Relaxed structures: GaP0.4375Sb0.5625/Al0.0625Ga0.9375P on GaAs0.875P0.125(001)

Each layer is strained to the substrate's lattice, and an alloy is one quasirandom cell.

Bulk GaP0.4375Sb0.5625, strained in its (001) plane (16 Ga, 7 P and 9 Sb atoms), relaxed in r2SCAN+rVV10:
32
Lattice="7.9535 0 0 0 7.9535 0 0 0 11.9205" pbc="T T T"
Ga 0.047 3.982 0.472
Ga 0.126 0.014 0.599
Ga 3.963 3.797 0.619
Ga 3.819 0.157 0.746
P 1.925 0.081 2.14
Sb 5.995 0.051 2.178
Sb 1.953 3.948 2.17
Sb 6.027 3.913 2.162
Ga 1.977 6.138 3.51
Ga 1.86 1.869 3.69
Ga 5.943 5.955 3.725
Ga 6.155 1.983 3.899
Sb 0.066 5.977 5.234
P 0.111 1.956 5.261
Sb 3.933 1.969 5.256
Sb 3.877 5.991 5.253
Ga 0.134 0.136 6.736
Ga 0.155 3.822 6.706
Ga 3.816 0.004 6.906
Ga 3.795 3.976 6.872
P 1.921 0.038 8.273
Sb 6.004 0.042 8.255
P 1.92 3.931 8.274
Sb 6 3.93 8.262
Ga 1.864 5.964 9.548
Ga 1.96 1.982 9.684
Ga 6.151 5.985 9.808
Ga 5.954 1.96 9.942
P 3.896 1.946 11.129
P 0.052 1.97 11.135
P 0.105 5.996 11.134
Sb 3.937 5.982 11.147

Bulk Al0.0625Ga0.9375P, strained in its (001) plane (Al0.0625Ga0.9375P), relaxed in r2SCAN+rVV10:
{"group": "P-4m2", "cell": {"a": 7.954, "c": 10.531}, "sites": [["Al", "1a", 0, 0, 0], ["Ga", "1b", 0.5, 0.5, 0], ["Ga", "1c", 0.5, 0.5, 0.5], ["Ga", "1d", 0, 0, 0.5], ["Ga", "2g", 0, 0.5, 0.5], ["Ga", "2g", 0, 0.5, 0.9999], ["Ga", "8l", 0.25, 0.2502, 0.7499], ["P", "4j", 0, 0.25, 0.375], ["P", "4j", 0, 0.2501, 0.8752], ["P", "4k", 0.25, 0.5, 0.125], ["P", "4k", 0.2502, 0.5, 0.6248]]}

A superlattice of the two layers (2 Al, 46 Ga, 33 P and 15 Sb atoms), relaxed in r2SCAN:
96
Lattice="7.9535 0 0 0 7.9535 0 0 0 33.6877" pbc="T T T"
Ga 3.991 3.939 0.639
Ga 7.941 3.984 0.59
Ga 0.09 0.003 0.72
Ga 3.871 0.04 0.765
P 1.959 0.05 2.162
Sb 1.968 3.963 2.187
Sb 5.98 0.026 2.285
Sb 5.991 3.935 2.265
Ga 1.974 6.131 3.556
Ga 1.9 1.864 3.69
Ga 5.943 5.951 3.834
Ga 6.134 1.982 3.956
P 0.13 1.957 5.257
Sb 3.926 1.968 5.308
Sb 0.081 5.975 5.29
Sb 3.86 5.987 5.309
Ga 0.162 3.808 6.726
Ga 0.143 0.15 6.753
Ga 3.814 0.003 6.944
Ga 3.789 3.973 6.912
P 1.918 0.042 8.292
Sb 6.01 0.048 8.271
P 1.915 3.927 8.295
Sb 6.004 3.93 8.278
Ga 1.864 5.965 9.551
Ga 1.957 1.98 9.687
Ga 6.152 5.987 9.818
Ga 5.955 1.964 9.957
P 3.884 1.944 11.12
P 0.061 1.971 11.13
P 0.114 5.996 11.129
Sb 3.928 5.982 11.15
Ga 0.064 3.983 12.375
Ga 0.142 0.014 12.501
Ga 3.937 3.788 12.528
Ga 3.801 0.165 12.658
Sb 5.999 0.057 14.032
Sb 6.027 3.902 14.012
P 1.917 0.089 14.071
Sb 1.945 3.943 14.105
Ga 1.978 6.141 15.435
Ga 5.938 5.949 15.533
Ga 1.825 1.869 15.642
Ga 6.172 1.982 15.737
Sb 3.975 1.962 17.095
Sb 0.011 5.993 17.085
Sb 3.933 5.994 17.107
P 0.043 1.955 17.194
Ga 0.033 3.874 18.581
Ga 3.99 0.012 18.745
Al 0 0.11 18.654
Ga 3.944 3.966 18.692
P 5.988 3.957 19.928
P 1.975 0.018 19.992
P 5.99 0.021 19.998
P 1.965 3.955 19.983
Ga 1.987 1.989 21.316
Ga 5.967 2.004 21.302
Ga 1.967 5.962 21.279
Ga 5.994 5.95 21.261
P 3.98 1.995 22.606
P 7.951 1.995 22.614
P 3.984 5.959 22.56
P 7.953 5.96 22.605
Ga 0.001 3.979 23.917
Ga 3.978 3.985 23.898
Ga 3.98 7.945 23.893
Ga 7.95 7.953 23.908
P 1.994 3.98 25.211
P 5.962 3.98 25.212
P 1.992 7.95 25.211
P 5.962 7.95 25.214
Ga 1.991 1.993 26.521
Ga 5.965 1.991 26.519
Ga 1.99 5.96 26.523
Ga 5.964 5.962 26.521
P 3.98 1.995 27.827
P 7.952 1.994 27.836
P 3.979 5.96 27.827
P 7.951 5.958 27.83
Ga 3.976 0 29.118
Ga 3.986 3.978 29.145
Al 0.002 7.947 29.127
Ga 7.945 3.982 29.154
P 1.994 3.982 30.442
P 1.996 7.947 30.422
P 5.96 7.949 30.417
P 5.96 3.982 30.484
Ga 1.987 1.983 31.722
Ga 5.963 1.953 31.751
Ga 2.011 5.97 31.75
Ga 5.95 6.002 31.776
P 0.011 1.963 33.04
P 3.961 1.959 33.043
P 0.016 5.999 33.045
P 3.968 5.991 33.111
